Relaxed structures: amorphous Hf51Al49 oxynitride with 36% N

A learned potential made each cell by melting and quenching, and DFT then relaxed it at 0 K.

A cell of the glass, with its volume free (Al20Hf21N22O39), relaxed in r2SCAN+rVV10:
102
Lattice="10.7805 0 0 0 10.7805 0 0 0 10.7805" pbc="T T T"
Hf 6.589 3.632 0.045
Hf 9.846 5.498 0.086
Hf 4.822 8.339 0.138
N 0.107 1.899 0.231
O 6.866 7.709 0.153
O 2.779 8.961 0.401
O 1.086 5.787 0.62
Hf 8.981 8.368 0.578
O 0.267 8.493 0.738
Hf 1.959 2.642 0.77
O 5.386 10.128 0.97
N 3.356 1.27 1.08
Al 9.472 2.687 1.189
Hf 7.223 0.082 1.515
O 5.108 3.24 1.5
O 6.548 5.211 1.76
O 8.977 6.499 1.753
Al 1.652 8.913 1.857
O 5.026 7.644 2.008
N 8.397 1.614 2.192
O 7.8 8.976 2.232
Al 1.811 5.769 2.311
O 1.919 3.764 2.393
O 9.941 3.924 2.389
Hf 6.95 7.065 2.513
Al 5.149 4.588 2.69
O 2.32 7.516 2.655
Hf 4.324 1.736 2.79
O 1.057 10.19 2.826
O 3.587 5.483 3.033
O 5.799 0.415 3.223
Al 9.39 5.476 3.349
Al 3.989 7.266 3.398
N 0.45 5.728 3.671
Al 0.81 3.837 3.789
O 0.261 2.141 3.981
Hf 9.006 2.171 3.977
O 2.867 1.33 4.11
O 5.562 6.543 4.146
N 5.054 3.487 4.157
O 8.119 6.579 4.168
O 4.115 8.993 4.179
Hf 0.784 0.254 4.55
O 8.702 4.143 4.537
Al 5.589 10.015 4.557
O 7.513 1.437 5.07
Al 0.936 6.765 5.122
O 0.963 8.557 5.133
O 1.721 4.019 5.354
O 2.832 6.768 5.442
N 6.739 8.889 5.438
N 9.723 0.34 5.537
Hf 3.698 4.65 5.451
Hf 5.856 2.376 5.669
Hf 2.846 8.907 5.694
O 4.937 0.404 5.758
Al 3.356 1.25 5.812
Hf 6.758 6.848 5.827
N 2.074 0.017 6.245
Al 8.564 4.329 6.3
Hf 8.536 9.537 6.29
N 3.989 2.828 6.518
O 0.191 6.003 6.532
N 5.222 5.562 6.782
Hf 8.665 1.636 6.944
N 9.902 3.291 6.912
N 7.139 3.275 6.989
Al 0.889 4.339 7.01
O 8.29 5.905 6.972
O 9.6 8.246 7.187
O 4.176 8.605 7.157
Al 5.867 9.35 7.686
N 7.331 10.602 7.661
N 2.581 5.044 7.777
Al 9.841 6.609 7.871
Hf 3.811 6.68 7.907
O 6.629 7.733 7.917
Al 6.125 4.435 7.996
Hf 1.553 0.638 8.135
N 1.284 2.613 8.1
Hf 3.319 3.125 8.471
N 3.343 1.038 8.83
N 9.385 1.176 8.79
N 10.752 5.095 8.975
O 1.856 7.308 9.046
Hf 10.266 3.055 9.065
O 5.219 3.428 9.23
O 5.196 9.677 9.32
Al 7.743 0.412 9.375
O 6.846 5.226 9.41
Al 7.275 6.925 9.368
O 0.708 10.116 9.487
Al 1.704 5.523 9.566
O 4.453 6.755 9.735
N 9.108 7.086 9.688
Al 1.401 8.604 10.102
Al 10.207 0.339 10.261
Hf 4.692 0.666 10.338
O 2.554 4.016 10.257
N 6.633 1.444 10.522
N 8.745 3.75 10.655
N 8.65 10.272 10.756

A cell of the glass, with its volume free (Al20Hf21N22O39), relaxed in r2SCAN+rVV10:
102
Lattice="10.594 0 0 0 10.594 0 0 0 10.594" pbc="T T T"
Al 5.999 4.517 0.092
O 9.847 9.737 0.104
Hf 3.705 9.314 0.29
O 2.408 2.375 0.387
O 7.765 3.868 0.4
Hf 0.888 7.68 0.462
Al 6.206 7.705 0.45
Al 0.607 0.175 0.607
O 10.556 4.072 0.572
Hf 4.361 1.913 0.783
O 7.671 1.069 0.882
O 6.616 6.063 0.937
Hf 2.276 4.372 0.993
N 4.371 4.147 1.129
Al 8.562 8.985 1.104
O 1.784 9.572 1.229
O 2.078 6.459 1.539
O 4.461 7.86 1.512
Al 7.551 2.69 1.724
N 6.81 8.961 1.681
O 3.989 0.13 1.784
O 9.833 7.831 1.762
O 0.572 1.087 2.062
O 5.9 1.934 2.286
Al 10.073 4.198 2.271
Al 7.416 5.782 2.479
N 9.033 2.775 2.797
O 6.807 4.174 2.813
O 8.936 9.959 2.8
Hf 6.825 0.083 2.884
N 1.161 4.514 2.929
Al 5.516 8.216 2.852
O 9.07 5.507 3.036
Hf 2.325 0.541 3.115
N 3.207 2.39 3.152
Hf 4.739 3.715 3.184
Al 2.108 6.177 3.443
Al 10.006 8.486 3.448
O 6.512 6.884 3.494
Hf 9.833 1.109 3.654
O 0.694 9.663 3.947
O 0.671 7.188 4.001
O 3.534 5.007 4.124
N 5.683 9.426 4.167
N 7.835 1.119 4.486
Hf 7.823 3.419 4.543
Hf 1.812 3.478 4.529
O 3.09 7.338 4.531
N 1.062 1.553 4.626
O 5.739 3.075 4.767
O 3.027 10.136 4.848
Al 1.891 8.587 4.861
O 9.076 8.066 4.984
Hf 10.109 5.677 5.082
N 9.804 3.636 5.321
Hf 6.933 7.545 5.38
O 7.762 5.455 5.486
Al 4.692 9.897 5.651
N 1.556 5.135 5.774
Al 3.573 5.924 5.839
O 5.343 6.492 5.97
Hf 1.188 0.457 6.315
Hf 7.503 0.737 6.445
Al 5.349 2.756 6.409
O 6.772 9.404 6.366
O 5.195 0.996 6.558
Al 10.108 8.281 6.564
N 1.289 8.906 6.608
N 7.256 2.9 6.789
N 9.736 0.959 6.896
N 4.56 4.233 7.018
N 10.07 6.475 6.956
Hf 9.365 3.048 7.215
Hf 6.569 5.102 7.254
N 4.262 9.321 7.387
N 2.536 1.439 7.462
O 7.185 7.08 7.529
N 3.025 6.51 7.631
Hf 1.125 5.562 7.848
Al 2.759 8.305 7.835
Al 4.018 0.446 7.967
N 9.123 8.879 7.951
N 0.275 3.695 8.417
Hf 6.568 8.91 8.351
Al 3.962 5.177 8.48
O 8.376 4.852 8.578
N 7.266 0.232 8.667
Hf 9.002 6.905 8.749
Hf 9.385 0.057 8.832
Hf 1.751 2.48 9.023
O 5.582 5.369 9.178
O 8.816 2.241 9.283
O 2.61 4.482 9.438
O 0.65 0.879 9.601
N 0.196 6.516 9.625
O 2.302 8.521 9.603
O 4.104 0.491 9.764
Al 7.221 1.637 9.844
O 5.218 8.427 9.775
Al 9.307 3.878 9.901
O 5.765 2.641 10.038
O 7.779 8.021 10.094

A cell of the glass, with its volume free (Al20Hf21N22O39), relaxed in r2SCAN+rVV10:
102
Lattice="10.5191 0 0 0 10.5191 0 0 0 10.5191" pbc="T T T"
O 7.7 5.43 0.183
Al 9.014 8.998 0.201
Al 5.645 1.724 0.395
Hf 5.838 9.263 0.436
N 2.238 9.426 0.448
Al 3.056 4.125 0.46
Hf 2.649 7.307 0.726
Hf 0.272 1.54 0.814
Hf 5.806 4.56 0.818
N 1.016 6.03 0.797
N 4.312 2.896 0.94
O 7.559 8.151 0.851
N 3.966 5.652 1.141
O 1.648 3.223 1.204
N 9.571 3.346 1.156
O 6.304 0.494 1.545
Al 7.921 6.553 1.605
N 4.476 8.468 1.695
O 9.706 9.002 1.948
Hf 0.289 4.743 2.13
O 9.108 0.9 2.241
N 6.596 3.191 2.283
N 6.42 5.904 2.349
O 1.474 0.944 2.353
Al 4.876 6.819 2.383
Hf 2.721 9.686 2.482
N 9.406 6.225 2.672
Al 0.079 7.686 2.718
Hf 2.834 2.548 2.77
Hf 8.517 2.697 2.789
N 1.943 7.738 2.795
O 3.951 0.773 2.946
Al 8.726 9.869 3.321
Hf 5.805 1.392 3.43
N 1.858 4.576 3.474
Al 2.587 6.232 3.748
Hf 6.043 4.665 3.947
O 7.8 8.178 3.913
O 4.506 3.195 4.024
O 9.777 3.666 4.063
N 4.392 6.204 4.051
O 7.086 10.494 4.139
Al 8.794 6.674 4.432
O 10.193 7.958 4.466
O 7.227 2.703 4.629
O 9.644 0.202 4.715
O 2.153 2.303 4.689
O 4.776 8.999 4.907
N 7.562 5.363 5.128
Al 6.683 8.921 5.085
N 1.977 9.74 5.148
O 1.819 6.519 5.323
O 4.913 1.123 5.444
Hf 0.932 4.525 5.372
Al 4.6 7.307 5.441
Hf 0.851 0.959 5.529
Al 1.084 8.127 5.493
Hf 3.809 2.919 5.95
Hf 8.556 3.522 5.942
O 9.843 5.736 5.98
O 6.189 7.455 6.174
Al 8.851 0.081 6.301
Hf 3.624 10.163 6.298
N 10.514 2.88 6.441
O 5.162 4.854 6.53
O 7.899 9.17 6.512
Al 6.785 5.837 6.748
Al 6.083 1.077 6.822
N 2.418 4.155 6.838
O 2.548 1.461 6.934
N 7.845 1.491 6.991
O 3.797 7.228 6.987
O 0.513 8.101 7.186
O 5.598 9.974 7.272
N 10.331 0.3 7.437
O 5.125 2.393 7.547
O 7.573 4.307 7.682
Hf 9.593 6.792 7.809
Al 6.73 8.639 7.926
Hf 3.635 5.364 7.966
O 7.614 6.949 8.01
Hf 1.222 2.702 8.097
N 2.831 9.674 8.203
Al 6.168 3.474 8.431
Al 3.682 8.118 8.507
N 10.216 5.132 8.744
Hf 0.74 9.521 8.699
Hf 8.482 1.039 8.918
O 5.156 4.696 9.22
N 2.597 6.8 9.178
O 5.334 8.208 9.192
O 9.983 2.405 9.314
O 7.582 9.735 9.333
O 2.309 4.19 9.361
O 9.927 8.068 9.483
Al 1.19 5.653 9.584
O 1.718 1.288 9.668
Al 3.064 0.112 9.808
N 7.062 2.516 9.779
Hf 8.816 4.056 9.833
O 4.777 0.382 10.076
O 9.879 0.002 10.23

A cell of the glass, with its volume free (Al20Hf21N22O39), relaxed in r2SCAN+rVV10:
102
Lattice="10.5657 0 0 0 10.5657 0 0 0 10.5657" pbc="T T T"
Al 0.516 1.014 0.139
O 9.139 2.874 0.131
Al 7.368 2.506 0.188
Al 4.449 2.664 0.207
Hf 8.636 7.851 0.236
N 0.118 5.381 0.344
Al 6.285 5.068 0.37
O 2.405 7.004 0.352
Al 1.552 4.045 0.544
O 4.522 0.841 0.559
O 7.97 5.731 0.662
O 4.449 8.868 0.891
N 6.009 3.394 0.959
N 3.266 3.751 1.337
N 5.336 6.292 1.371
N 7.208 9.026 1.39
Hf 3.175 10.252 1.591
N 10.081 0.73 1.712
O 7.453 1.393 1.79
Al 9.655 2.506 1.826
Hf 1.013 7.361 1.77
O 9.459 7.55 2.159
O 0.553 3.541 2.252
Hf 9.263 5.332 2.282
O 1.512 9.196 2.408
O 2.203 1.201 2.595
Hf 4.018 5.377 2.746
Hf 8.1 10.322 2.722
Al 3.134 2.664 2.835
N 8.541 3.531 2.804
Hf 6.502 7.384 2.828
O 2.777 6.988 2.968
Hf 6.534 2.681 3.182
O 0.477 5.94 3.188
O 4.632 1.793 3.263
Hf 0.571 0.244 3.422
O 3.959 9.688 3.509
O 5.504 4.374 3.645
N 7.907 6.201 3.749
O 9.728 9.46 3.793
Al 1.034 4.383 3.858
N 2.772 3.939 4.133
Al 9.07 7.771 4.135
Al 3.663 8.021 4.139
O 7.483 8.779 4.139
O 6.655 0.56 4.179
N 5.1 6.876 4.154
Al 4.765 0.432 4.497
Al 9.065 3.169 4.542
N 10.116 1.665 4.58
N 7.36 3.184 5.093
O 10.282 4.369 5.122
Hf 6.336 5.414 5.251
O 1.267 10.207 5.638
Al 3.601 3.3 5.681
N 10.02 7.401 5.733
O 2.764 7.997 5.689
O 5.123 9.467 5.797
N 3.876 1.448 5.857
Hf 7.107 9.898 5.932
Al 1.066 8.382 6.082
Al 9.683 5.586 6.298
Hf 10.337 1.104 6.477
N 5.21 3.98 6.493
Al 2.546 0.476 6.609
O 7.917 5.263 6.644
O 5.305 6.545 6.947
O 7.351 8.089 6.923
N 9.03 10.1 6.872
O 2.586 3.945 7.022
Hf 7.069 3.098 7.073
N 6.552 0.994 7.271
Hf 4.177 8.368 7.282
O 1.498 1.594 7.498
O 9.074 2.276 7.512
Al 4.723 1.302 7.642
Hf 9.276 8.105 7.687
O 3.602 10.286 7.838
N 0.933 8.432 7.901
Hf 4.128 4.86 8.022
N 10.312 5.612 8.032
Al 6.539 7.025 8.193
O 3.225 6.84 8.437
Hf 8.345 0.586 8.59
Al 2.213 2.927 8.586
N 4.114 2.651 8.891
O 8.135 6.769 9.028
N 5.458 8.411 9.033
O 7.405 3.733 9.14
Hf 1.209 6.503 9.18
O 10.291 0.314 9.277
O 2.309 4.644 9.418
O 5.571 5.694 9.386
O 8.07 9.293 9.408
Al 0.819 9.441 9.406
Hf 9.146 4.804 9.534
O 6.905 1.043 9.907
O 1.26 2.515 10.157
N 10.564 8.077 10.31
Hf 4.309 7.188 10.364
Hf 5.989 9.881 10.478
O 1.85 10.343 10.549
